Relaxed structures from a DFT study of O at the coincidence interface of Cu(111) with β-Si3N4(0001)

They can include metastable forms and reference structures, such as a clean host or a free molecule. Learned potentials proposed many of the starting structures, and made any amorphous part.

A periodic cell (Cu60N32OSi24), relaxed in r2SCAN with the first 23 atoms held:
117
Lattice="7.5849 0 0 -3.7924 6.5687 0 0 0 25.8632" pbc="T T T"
N 2.398 0.211 22.353
N 6.218 1.977 22.353
Si 0.215 2.674 22.405
N 0.006 4.386 22.438
N 2.779 4.402 22.353
Si -1.581 5.061 22.405
Si 1.384 5.423 22.405
Si 2.376 1.151 23.797
Si 5.415 1.488 23.797
N 1.024 2.183 23.835
N 3.799 2.197 23.798
Si 3.604 3.951 23.797
N -2.411 4.607 23.835
N 1.406 6.37 23.835
Cu 0.073 2.855 25.473
Cu -1.353 5.094 25.473
Cu 1.299 5.21 25.473
Cu 3.699 0.677 25.832
Cu 5.165 2.87 25.832
Cu 2.532 3.043 25.832
Cu 1.276 0.68 25.851
Cu 6.373 0.77 25.851
Cu 3.747 5.14 25.851
Cu 0.023 4.355 1.663
Cu 1.283 2.179 1.946
Cu -2.496 4.353 1.941
Cu 1.276 6.529 1.932
Cu -1.199 2.186 1.958
Cu 3.814 2.164 1.975
Cu 2.514 4.381 1.969
Cu -3.773 6.549 2.002
Cu -1.249 6.493 1.952
Cu 0.037 1.419 4.02
Cu 2.554 1.398 3.998
Cu 5.1 1.405 3.991
Cu -1.215 3.613 3.962
Cu 1.277 3.606 3.977
Cu 3.821 3.605 3.998
Cu -2.494 5.783 4.013
Cu 0.037 5.762 3.956
Cu 2.549 5.79 4.014
Cu 3.838 0.641 6.029
Cu 2.561 2.845 6.043
Cu 5.107 2.846 6.026
Cu -1.212 5.029 6.043
Cu 6.364 0.65 6.061
Cu 1.302 0.654 6.064
Cu 0.041 2.849 6.066
Cu 1.302 5.029 6.062
Cu 3.831 5.033 6.053
Cu 1.313 2.082 8.119
Cu 3.849 2.088 8.064
Cu 6.364 2.076 8.111
Cu 0.057 4.284 8.121
Cu 2.584 4.279 8.129
Cu 5.109 4.28 8.072
Cu -1.211 6.472 8.102
Cu 1.318 6.473 8.112
Cu 3.836 6.456 8.114
Cu 2.628 1.349 10.135
Cu -1.194 3.531 10.109
Cu 1.311 3.532 10.149
Cu 3.899 3.525 10.132
Cu -2.448 5.693 10.139
Cu 0.026 1.307 10.157
Cu 5.098 1.335 10.184
Cu 0.063 5.712 10.161
Cu 2.563 5.698 10.223
Cu 1.275 0.474 12.13
Cu 6.273 0.503 12.233
Cu 3.845 0.572 12.222
Cu 5.199 2.841 12.197
Cu 2.761 2.941 12.181
Cu 4.001 4.974 12.222
O 0.927 2.379 12.308
N -0.058 4.454 13.572
Si 1.343 5.492 13.647
N 2.485 0.232 13.68
N 6.223 1.985 13.658
Si 0.16 2.753 13.687
N 2.713 4.435 13.658
Si -1.648 5.12 13.661
N 3.784 2.247 15.026
Si 2.403 1.212 15.088
Si 5.368 1.546 15.089
N 1.004 2.234 15.113
Si 3.558 3.961 15.086
N -2.445 4.658 15.129
N 1.381 6.4 15.14
N -0.016 4.414 16.546
N 2.376 0.266 16.554
N 6.192 1.993 16.559
Si 0.187 2.698 16.571
N 2.77 4.424 16.566
Si -1.595 5.112 16.567
Si 1.372 5.441 16.574
Si 2.401 1.192 18.011
Si 5.371 1.534 18.012
N 0.999 2.205 18.019
N 3.788 2.221 18.002
Si 3.587 3.935 18.008
N -2.421 4.646 18.017
N 1.398 6.381 18.028
N 2.384 0.238 19.459
N 6.204 1.98 19.465
Si 0.198 2.688 19.479
N -0.003 4.401 19.479
N 2.784 4.417 19.466
Si -1.587 5.085 19.474
Si 1.381 5.431 19.479
Si 2.406 1.176 20.913
Si 5.378 1.514 20.913
N 1.008 2.192 20.926
N 3.794 2.204 20.934
Si 3.6 3.92 20.909
N -2.406 4.624 20.926
N 1.404 6.365 20.932

A periodic cell (Cu59N32OSi24), relaxed in r2SCAN with the first 23 atoms held:
116
Lattice="7.5849 0 0 -3.7924 6.5687 0 0 0 25.8632" pbc="T T T"
N 2.398 0.211 22.353
N 6.218 1.977 22.353
Si 0.215 2.674 22.405
N 0.006 4.386 22.438
N 2.779 4.402 22.353
Si -1.581 5.061 22.405
Si 1.384 5.423 22.405
Si 2.376 1.151 23.797
Si 5.415 1.488 23.797
N 1.024 2.183 23.835
N 3.799 2.197 23.798
Si 3.604 3.951 23.797
N -2.411 4.607 23.835
N 1.406 6.37 23.835
Cu 0.073 2.855 25.473
Cu -1.353 5.094 25.473
Cu 1.299 5.21 25.473
Cu 3.699 0.677 25.832
Cu 5.165 2.87 25.832
Cu 2.532 3.043 25.832
Cu 1.276 0.68 25.851
Cu 6.373 0.77 25.851
Cu 3.747 5.14 25.851
Cu 0.005 4.334 1.675
Cu 1.261 6.507 1.942
Cu 3.796 2.144 1.987
Cu -1.221 2.162 1.974
Cu 1.266 2.16 1.956
Cu 5.069 4.331 1.961
Cu 2.5 4.359 1.979
Cu -1.266 6.472 1.96
Cu 3.796 6.53 2.014
Cu 0.004 1.38 4.043
Cu 2.522 1.36 4.02
Cu 5.064 1.361 4.012
Cu -1.252 3.568 3.994
Cu 1.247 3.566 4
Cu 3.785 3.564 4.025
Cu -2.527 5.742 4.042
Cu 0.004 5.722 3.976
Cu 2.518 5.747 4.037
Cu 1.255 0.601 6.098
Cu 3.789 0.583 6.062
Cu 6.316 0.59 6.081
Cu -0.001 2.794 6.1
Cu 2.514 2.789 6.088
Cu 5.053 2.784 6.061
Cu -1.256 4.962 6.078
Cu 1.255 4.965 6.103
Cu 3.778 4.967 6.098
Cu 3.784 2.017 8.117
Cu 6.309 2.004 8.129
Cu 5.041 4.201 8.116
Cu -1.276 6.375 8.125
Cu 1.256 6.399 8.139
Cu 3.774 6.378 8.14
Cu 1.254 2.027 8.176
Cu 0.011 4.195 8.205
Cu 2.502 4.191 8.233
Cu 2.557 1.226 10.127
Cu -0.04 1.217 10.159
Cu 5.029 1.271 10.212
Cu -1.283 3.445 10.153
Cu 3.794 3.42 10.232
Cu -2.53 5.592 10.195
Cu 0.002 5.627 10.209
Cu 2.484 5.631 10.257
Cu 1.247 3.407 10.415
Cu 1.22 0.497 12.129
Cu 3.806 0.537 12.221
Cu 6.243 0.509 12.237
O 1.027 2.449 12.213
Cu 5.144 2.842 12.236
Cu 3.888 4.914 12.239
N -0.055 4.47 13.536
N 2.444 0.225 13.643
N 6.265 1.993 13.628
Si 0.229 2.768 13.591
N 2.725 4.534 13.701
Si -1.655 5.104 13.653
Si 1.341 5.501 13.679
Si 2.414 1.23 15.049
N 3.796 2.266 14.981
Si 5.384 1.575 15.068
N 1.022 2.26 15.065
Si 3.557 3.982 15.072
N -2.428 4.647 15.126
N 1.341 6.438 15.148
N 2.375 0.283 16.527
N 6.208 2.006 16.542
Si 0.203 2.713 16.534
N -0.004 4.43 16.531
N 2.778 4.443 16.562
Si -1.584 5.126 16.555
Si 1.379 5.461 16.57
Si 2.408 1.204 17.991
Si 5.383 1.547 17.997
N 1.006 2.219 17.998
N 3.797 2.232 17.986
Si 3.595 3.948 17.999
N -2.41 4.658 18.008
N 1.406 6.395 18.027
N 2.388 0.25 19.447
N 6.21 1.988 19.458
Si 0.206 2.696 19.464
N 0.004 4.41 19.474
N 2.792 4.424 19.461
Si -1.58 5.095 19.466
Si 1.389 5.44 19.473
Si 2.408 1.18 20.906
Si 5.382 1.518 20.906
N 1.009 2.196 20.921
N 3.798 2.208 20.932
Si 3.604 3.925 20.904
N -2.402 4.631 20.922
N 1.409 6.368 20.933

A periodic cell (Cu59N32OSi24), relaxed in r2SCAN with the first 23 atoms held:
116
Lattice="7.5849 0 0 -3.7924 6.5687 0 0 0 25.8632" pbc="T T T"
N 2.398 0.211 22.353
N 6.218 1.977 22.353
Si 0.215 2.674 22.405
N 0.006 4.386 22.438
N 2.779 4.402 22.353
Si -1.581 5.061 22.405
Si 1.384 5.423 22.405
Si 2.376 1.151 23.797
Si 5.415 1.488 23.797
N 1.024 2.183 23.835
N 3.799 2.197 23.798
Si 3.604 3.951 23.797
N -2.411 4.607 23.835
N 1.406 6.37 23.835
Cu 0.073 2.855 25.473
Cu -1.353 5.094 25.473
Cu 1.299 5.21 25.473
Cu 3.699 0.677 25.832
Cu 5.165 2.87 25.832
Cu 2.532 3.043 25.832
Cu 1.276 0.68 25.851
Cu 6.373 0.77 25.851
Cu 3.747 5.14 25.851
Cu -0.007 4.405 1.674
Cu -0.006 0.023 2.014
Cu 5.043 0.016 1.958
Cu -1.228 2.231 1.972
Cu 1.253 2.227 1.953
Cu 3.785 2.215 1.993
Cu -2.522 4.4 1.951
Cu 2.485 4.432 1.966
Cu -1.274 6.552 1.979
Cu -0.018 1.507 4.04
Cu 2.498 1.497 4.032
Cu 5.049 1.5 4.024
Cu -1.271 3.706 3.985
Cu 1.223 3.704 3.982
Cu 3.766 3.705 4.024
Cu -2.548 5.874 4.044
Cu -0.015 5.863 3.997
Cu 2.499 5.883 4.044
Cu 1.214 0.783 6.108
Cu 3.766 0.78 6.071
Cu 6.29 0.785 6.113
Cu -0.037 2.988 6.077
Cu 2.48 2.99 6.072
Cu 5.025 2.983 6.067
Cu -1.293 5.165 6.08
Cu 1.229 5.166 6.104
Cu 3.751 5.178 6.114
Cu 2.472 0.082 8.14
Cu 1.206 2.266 8.133
Cu 3.729 2.27 8.104
Cu -0.051 4.453 8.149
Cu 5.005 4.458 8.129
Cu 5.023 0.073 8.17
Cu 7.511 0.075 8.245
Cu -1.31 2.268 8.15
Cu 2.487 4.47 8.21
Cu 4.982 1.574 10.143
Cu -0.069 5.919 10.147
Cu 2.449 1.571 10.186
Cu 1.192 3.731 10.192
Cu 3.77 3.707 10.223
Cu -1.314 3.765 10.183
Cu -2.565 5.923 10.226
Cu -0.074 1.588 10.289
Cu 2.475 5.935 10.432
Cu 3.723 0.845 12.179
Cu 1.201 0.874 12.241
Cu 5.232 2.879 12.217
Cu 2.463 2.983 12.242
O 1.51 6.25 12.215
Cu 4.088 5.034 12.255
N 0.044 4.366 13.51
N 2.427 0.163 13.645
Si 0.243 2.64 13.64
N 2.813 4.367 13.634
Si 1.445 5.397 13.595
N 6.237 2.078 13.655
Si -1.559 5.017 13.651
Si 5.43 1.5 15.037
N 3.824 2.163 15.008
Si 2.434 1.137 15.077
N 1.05 2.172 15.116
Si 3.623 3.879 15.076
N -2.387 4.591 15.124
N 1.444 6.342 15.059
N 6.225 1.939 16.539
N 0.026 4.376 16.521
N 2.814 4.38 16.538
Si 1.417 5.405 16.526
N 2.413 0.213 16.554
Si 0.214 2.657 16.552
Si -1.557 5.062 16.564
Si 2.425 1.16 18.001
Si 5.397 1.497 17.988
N 1.022 2.174 18.012
N 3.812 2.187 17.992
Si 3.612 3.902 17.998
N -2.392 4.609 18.015
N 1.426 6.344 17.992
N 2.399 0.219 19.46
N 6.218 1.953 19.452
Si 0.212 2.665 19.466
N 0.013 4.38 19.471
N 2.802 4.397 19.453
Si -1.571 5.064 19.472
Si 1.397 5.411 19.458
Si 2.412 1.168 20.907
Si 5.387 1.502 20.902
N 1.013 2.183 20.926
N 3.802 2.194 20.933
Si 3.606 3.911 20.906
N -2.399 4.614 20.926
N 1.414 6.351 20.919

A periodic cell (Cu59N32OSi24), relaxed in r2SCAN with the first 23 atoms held:
116
Lattice="7.5849 0 0 -3.7924 6.5687 0 0 0 25.8632" pbc="T T T"
N 2.398 0.211 22.353
N 6.218 1.977 22.353
Si 0.215 2.674 22.405
N 0.006 4.386 22.438
N 2.779 4.402 22.353
Si -1.581 5.061 22.405
Si 1.384 5.423 22.405
Si 2.376 1.151 23.797
Si 5.415 1.488 23.797
N 1.024 2.183 23.835
N 3.799 2.197 23.798
Si 3.604 3.951 23.797
N -2.411 4.607 23.835
N 1.406 6.37 23.835
Cu 0.073 2.855 25.473
Cu -1.353 5.094 25.473
Cu 1.299 5.21 25.473
Cu 3.699 0.677 25.832
Cu 5.165 2.87 25.832
Cu 2.532 3.043 25.832
Cu 1.276 0.68 25.851
Cu 6.373 0.77 25.851
Cu 3.747 5.14 25.851
Cu 0.027 4.418 1.667
Cu -2.485 4.415 1.938
Cu 0.024 0.034 2.009
Cu 5.072 0.027 1.955
Cu -1.191 2.244 1.96
Cu 1.286 2.237 1.951
Cu 3.82 2.229 1.985
Cu 2.516 4.444 1.962
Cu -1.242 6.563 1.978
Cu 0.047 1.529 4.032
Cu 2.564 1.518 4.015
Cu 5.113 1.525 4.014
Cu -1.201 3.734 3.963
Cu 1.288 3.728 3.975
Cu 3.834 3.73 4.004
Cu -2.483 5.897 4.035
Cu 0.047 5.888 3.999
Cu 2.561 5.906 4.035
Cu 2.578 3.019 6.039
Cu 5.123 3.026 6.042
Cu 1.32 0.818 6.092
Cu 3.851 0.819 6.066
Cu 6.38 0.819 6.095
Cu 0.055 3.028 6.061
Cu -1.201 5.201 6.081
Cu 1.319 5.202 6.09
Cu 3.848 5.209 6.086
Cu -1.199 2.311 8.116
Cu 1.337 2.316 8.094
Cu 3.859 2.32 8.083
Cu -2.469 4.509 8.127
Cu 0.073 4.511 8.149
Cu 2.608 4.515 8.146
Cu 0.056 0.108 8.182
Cu 2.601 0.12 8.171
Cu 5.141 0.121 8.161
Cu 0.102 1.634 10.145
Cu 5.119 1.65 10.143
Cu 1.356 3.807 10.134
Cu 2.606 1.647 10.153
Cu -1.173 3.813 10.168
Cu 3.883 3.808 10.184
Cu -2.453 5.979 10.232
Cu 0.125 5.967 10.197
Cu 6.571 0.891 12.102
Cu 3.716 0.929 12.192
Cu 1.31 0.98 12.217
Cu 2.575 3.083 12.201
Cu 5.178 3.078 12.213
Cu 4.019 5.223 12.249
O 1.339 6.154 12.223
N -0.012 4.302 13.538
Si 0.185 2.585 13.641
N 2.774 4.405 13.649
Si -1.607 5.004 13.639
Si 1.354 5.346 13.642
N 2.436 0.145 13.652
N 6.137 2.065 13.672
N 3.759 2.17 15.028
Si 2.392 1.115 15.079
Si 5.344 1.489 15.078
N 0.988 2.126 15.111
Si 3.58 3.892 15.082
N -2.423 4.585 15.127
N 1.376 6.332 15.081
N 6.179 1.934 16.545
N -0.006 4.358 16.528
Si 1.378 5.395 16.549
N 2.384 0.2 16.559
Si 0.175 2.64 16.555
N 2.78 4.381 16.55
Si -1.589 5.05 16.566
Si 2.398 1.151 18.004
Si 5.365 1.493 18.005
N 0.992 2.161 18.008
N 3.782 2.182 17.998
Si 3.586 3.897 18.005
N -2.417 4.6 18.02
N 1.396 6.34 18.005
N 2.382 0.212 19.461
N 6.201 1.951 19.455
Si 0.196 2.66 19.468
N -0.003 4.374 19.471
N 2.784 4.394 19.46
Si -1.587 5.059 19.474
Si 1.38 5.406 19.469
Si 2.404 1.165 20.908
Si 5.378 1.502 20.91
N 1.005 2.18 20.922
N 3.794 2.192 20.932
Si 3.599 3.909 20.91
N -2.406 4.611 20.929
N 1.404 6.351 20.922

A periodic cell (Cu59N32OSi24), relaxed in r2SCAN with the first 23 atoms held:
116
Lattice="7.5849 0 0 -3.7924 6.5687 0 0 0 25.8632" pbc="T T T"
N 2.398 0.211 22.353
N 6.218 1.977 22.353
Si 0.215 2.674 22.405
N 0.006 4.386 22.438
N 2.779 4.402 22.353
Si -1.581 5.061 22.405
Si 1.384 5.423 22.405
Si 2.376 1.151 23.797
Si 5.415 1.488 23.797
N 1.024 2.183 23.835
N 3.799 2.197 23.798
Si 3.604 3.951 23.797
N -2.411 4.607 23.835
N 1.406 6.37 23.835
Cu 0.073 2.855 25.473
Cu -1.353 5.094 25.473
Cu 1.299 5.21 25.473
Cu 3.699 0.677 25.832
Cu 5.165 2.87 25.832
Cu 2.532 3.043 25.832
Cu 1.276 0.68 25.851
Cu 6.373 0.77 25.851
Cu 3.747 5.14 25.851
Cu 0.007 4.384 1.673
Cu 0.009 0.005 2.015
Cu -1.217 2.213 1.97
Cu 1.267 2.208 1.955
Cu 3.799 2.196 1.989
Cu -2.511 4.381 1.956
Cu 2.497 4.41 1.972
Cu -1.262 6.529 1.971
Cu 1.262 6.563 1.954
Cu 0.005 1.475 4.039
Cu 2.524 1.456 4.02
Cu 5.069 1.463 4.019
Cu -1.245 3.668 3.993
Cu 1.248 3.663 3.995
Cu 3.789 3.664 4.026
Cu -2.517 5.835 4.043
Cu 0.007 5.821 3.993
Cu 2.526 5.844 4.039
Cu 1.245 0.734 6.088
Cu 3.788 0.731 6.068
Cu 6.316 0.74 6.09
Cu -0.008 2.939 6.101
Cu 2.512 2.921 6.076
Cu 5.055 2.93 6.075
Cu -1.249 5.109 6.109
Cu 1.267 5.115 6.098
Cu 3.8 5.118 6.095
Cu 2.482 0.035 8.139
Cu 5.05 0.03 8.137
Cu 1.24 2.185 8.146
Cu 3.774 2.191 8.134
Cu 6.306 2.197 8.167
Cu -2.51 4.385 8.161
Cu 0.05 4.389 8.173
Cu 2.57 4.352 8.151
Cu 3.742 6.556 8.177
O 0.637 4.315 10.139
Cu -0.061 1.407 10.226
Cu 5.026 1.488 10.226
Cu 2.472 1.564 10.205
Cu 3.869 3.638 10.212
Cu -2.611 5.857 10.222
Cu -0.144 6.026 10.21
Cu -1.199 3.654 10.263
Cu 2.352 5.667 10.292
Cu 6.233 0.605 12.239
Cu 1.196 0.88 12.231
Cu 2.392 3.031 12.182
Cu 3.933 5.123 12.247
Cu 3.765 0.759 12.287
Cu 5.114 2.974 12.274
N 0.001 4.4 13.462
N 6.245 2.046 13.646
Si 0.28 2.67 13.596
N 2.698 4.395 13.635
Si -1.633 5.023 13.603
Si 1.36 5.5 13.601
N 2.426 0.164 13.65
N 3.796 2.199 14.981
Si 2.413 1.153 15.069
Si 5.396 1.535 15.069
N 1.029 2.192 15.106
Si 3.57 3.917 15.06
N -2.426 4.606 15.107
N 1.401 6.384 15.11
N 2.39 0.231 16.545
N 6.204 1.974 16.546
Si 0.201 2.677 16.546
N 0 4.393 16.509
N 2.787 4.398 16.54
Si -1.586 5.078 16.546
Si 1.389 5.42 16.547
Si 2.407 1.171 17.997
Si 5.381 1.513 17.998
N 1.006 2.188 18.006
N 3.796 2.199 17.983
Si 3.597 3.915 17.994
N -2.409 4.624 18.006
N 1.412 6.36 18.007
N 2.387 0.228 19.454
N 6.208 1.965 19.455
Si 0.203 2.674 19.466
N 0.003 4.389 19.466
N 2.793 4.404 19.453
Si -1.582 5.073 19.465
Si 1.389 5.418 19.466
Si 2.407 1.171 20.907
Si 5.382 1.507 20.907
N 1.008 2.187 20.922
N 3.797 2.197 20.929
Si 3.603 3.915 20.906
N -2.403 4.619 20.922
N 1.409 6.356 20.923

A slab (Cu60N32OSi24), relaxed in r2SCAN with the first 23 atoms held:
117
Lattice="7.5849 0 0 -3.7924 6.5687 0 0 0 37.65" pbc="T T F"
N 2.398 0.211 15.464
N 6.218 1.977 15.464
Si 0.215 2.674 15.516
N 0.006 4.386 15.549
N 2.779 4.402 15.464
Si -1.581 5.061 15.516
Si 1.384 5.423 15.516
Si 2.376 1.151 16.909
Si 5.415 1.488 16.909
N 1.024 2.183 16.947
N 3.798 2.197 16.91
Si 3.604 3.951 16.909
N -2.411 4.607 16.947
N 1.406 6.37 16.947
Cu 0.073 2.856 18.585
Cu -1.353 5.094 18.585
Cu 1.298 5.21 18.585
Cu 3.698 0.677 18.944
Cu 5.165 2.87 18.944
Cu 2.532 3.043 18.944
Cu 1.276 0.68 18.962
Cu 6.373 0.77 18.962
Cu 3.747 5.14 18.962
N 0.006 4.386 6.497
N 2.367 0.26 6.712
N 6.191 1.925 6.712
N 2.837 4.405 6.712
Si -0.025 2.71 6.967
Si 1.473 5.197 6.967
Si -1.43 5.251 6.967
Si 2.403 1.184 8.116
Si 5.373 1.495 8.116
Si 3.619 3.911 8.116
N 3.798 2.197 8.157
N 1.031 2.269 8.218
N -2.34 4.557 8.218
N 1.327 6.332 8.218
N 2.35 0.248 9.64
N 6.21 1.916 9.64
N 0.006 4.386 9.645
N 2.835 4.425 9.64
Si 0.184 2.659 9.695
Si -1.579 5.095 9.695
Si 1.413 5.404 9.695
Si 2.412 1.17 11.101
Si 5.38 1.509 11.101
N 1.013 2.193 11.132
N 3.798 2.196 11.111
Si 3.603 3.91 11.101
N -2.397 4.61 11.131
N 1.402 6.355 11.132
N 2.387 0.226 12.563
N 6.211 1.96 12.563
Si 0.203 2.672 12.588
N 0.006 4.386 12.589
N 2.797 4.404 12.563
Si -1.577 5.072 12.588
Si 1.392 5.414 12.588
Si 2.409 1.169 14.017
Si 5.383 1.508 14.017
N 1.011 2.185 14.038
N 3.798 2.196 14.043
Si 3.603 3.913 14.017
N -2.403 4.617 14.038
N 1.41 6.357 14.038
Cu 0.003 4.385 20.652
Cu -1.218 2.213 20.942
Cu 1.265 2.208 20.927
Cu -2.515 4.381 20.928
Cu 2.493 4.415 20.941
Cu -1.269 6.525 20.94
Cu 1.257 6.566 20.928
Cu 0.003 0.007 20.983
Cu 3.795 2.195 20.956
Cu -0.001 1.474 23.009
Cu 2.52 1.457 22.989
Cu 5.062 1.469 22.991
Cu -1.255 3.666 22.959
Cu 1.241 3.666 22.954
Cu 3.78 3.665 22.989
Cu -2.531 5.841 23.009
Cu -0.004 5.828 22.957
Cu 2.516 5.848 23.006
Cu 3.787 0.733 25.038
Cu -0.007 2.934 25.049
Cu 2.512 2.926 25.038
Cu 5.048 2.934 25.039
Cu -1.271 5.113 25.048
Cu 1.248 5.116 25.047
Cu 1.25 0.738 25.064
Cu 6.314 0.734 25.065
Cu 3.784 5.122 25.063
Cu 2.51 0.008 27.104
Cu 5.042 0.006 27.11
Cu 1.243 2.201 27.112
Cu 3.775 2.198 27.106
Cu 6.307 2.201 27.103
Cu -0.019 4.39 27.119
Cu 2.509 4.394 27.102
Cu 5.041 4.393 27.113
Cu 7.568 0.011 27.152
Cu 2.47 1.448 29.136
Cu 5.071 1.451 29.136
Cu 3.768 3.701 29.135
Cu -0.022 1.502 29.21
Cu -1.27 3.669 29.17
Cu 1.226 3.672 29.173
Cu -2.526 5.837 29.209
Cu -0.022 5.831 29.17
Cu 2.481 5.835 29.21
Cu 3.771 0.784 31.087
Cu 2.548 2.902 31.089
Cu 4.993 2.904 31.087
Cu 1.324 0.787 31.236
Cu 6.214 0.784 31.236
Cu 3.77 5.019 31.237
O 7.562 0.007 32.233

A slab (Cu60N32OSi24), relaxed in r2SCAN with the first 23 atoms held:
117
Lattice="7.5849 0 0 -3.7924 6.5687 0 0 0 37.65" pbc="T T F"
N 2.398 0.211 15.464
N 6.218 1.977 15.464
Si 0.215 2.674 15.516
N 0.006 4.386 15.549
N 2.779 4.402 15.464
Si -1.581 5.061 15.516
Si 1.384 5.423 15.516
Si 2.376 1.151 16.909
Si 5.415 1.488 16.909
N 1.024 2.183 16.947
N 3.798 2.197 16.91
Si 3.604 3.951 16.909
N -2.411 4.607 16.947
N 1.406 6.37 16.947
Cu 0.073 2.856 18.585
Cu -1.353 5.094 18.585
Cu 1.298 5.21 18.585
Cu 3.698 0.677 18.944
Cu 5.165 2.87 18.944
Cu 2.532 3.043 18.944
Cu 1.276 0.68 18.962
Cu 6.373 0.77 18.962
Cu 3.747 5.14 18.962
N 0.006 4.386 6.497
N 2.367 0.26 6.712
N 6.192 1.925 6.712
N 2.837 4.405 6.712
Si -0.025 2.71 6.967
Si 1.473 5.197 6.967
Si -1.43 5.251 6.967
Si 2.404 1.184 8.116
Si 5.373 1.495 8.116
Si 3.619 3.911 8.116
N 3.798 2.196 8.156
N 1.031 2.269 8.218
N -2.34 4.557 8.218
N 1.327 6.332 8.218
N 2.35 0.248 9.64
N 6.21 1.916 9.64
N 0.006 4.386 9.644
N 2.835 4.425 9.64
Si 0.184 2.659 9.695
Si -1.579 5.095 9.695
Si 1.413 5.404 9.695
Si 2.412 1.17 11.101
Si 5.38 1.509 11.101
N 1.013 2.193 11.132
N 3.799 2.196 11.111
Si 3.603 3.91 11.101
N -2.397 4.61 11.132
N 1.402 6.355 11.132
N 2.387 0.226 12.563
N 6.211 1.96 12.563
Si 0.203 2.672 12.588
N 0.006 4.386 12.589
N 2.797 4.404 12.563
Si -1.577 5.072 12.588
Si 1.392 5.414 12.588
Si 2.409 1.169 14.017
Si 5.383 1.507 14.017
N 1.01 2.185 14.038
N 3.799 2.196 14.043
Si 3.603 3.913 14.017
N -2.403 4.617 14.038
N 1.41 6.357 14.038
Cu 0.004 4.391 20.651
Cu 5.049 0.002 20.931
Cu -1.216 2.22 20.938
Cu 1.263 2.214 20.924
Cu -2.513 4.388 20.925
Cu 2.493 4.422 20.937
Cu -1.267 6.534 20.944
Cu 0.003 0.012 20.983
Cu 3.795 2.201 20.958
Cu 0 1.485 23.005
Cu 2.521 1.468 22.989
Cu 5.065 1.479 22.989
Cu -1.252 3.68 22.955
Cu 1.244 3.679 22.95
Cu 3.781 3.678 22.983
Cu -0.002 5.837 22.968
Cu -2.528 5.85 23.009
Cu 2.518 5.857 23.007
Cu 3.789 0.744 25.042
Cu 2.515 2.942 25.032
Cu 5.052 2.95 25.031
Cu -0.005 2.951 25.038
Cu 6.313 0.747 25.062
Cu 1.255 0.752 25.061
Cu -1.269 5.125 25.059
Cu 1.253 5.129 25.058
Cu 3.788 5.132 25.06
Cu 2.515 0.023 27.116
Cu 5.041 0.022 27.125
Cu 7.571 0.021 27.123
Cu -1.275 2.223 27.093
Cu 1.248 2.225 27.103
Cu 3.778 2.215 27.087
Cu -0.014 4.403 27.132
Cu 2.517 4.404 27.107
Cu 5.041 4.404 27.117
Cu -0.021 1.472 29.139
Cu 5.035 1.463 29.149
Cu 2.506 1.461 29.15
Cu -1.273 3.707 29.184
Cu 1.239 3.716 29.186
Cu 3.771 3.682 29.15
Cu -2.529 5.867 29.189
Cu -0.019 5.875 29.223
Cu 2.491 5.868 29.197
Cu -1.277 2.218 31.093
Cu 1.226 2.236 31.093
Cu 3.769 2.182 31.084
Cu -0.012 0.134 31.212
Cu 2.488 4.322 31.225
Cu 5.065 4.321 31.215
O 3.782 5.203 32.259
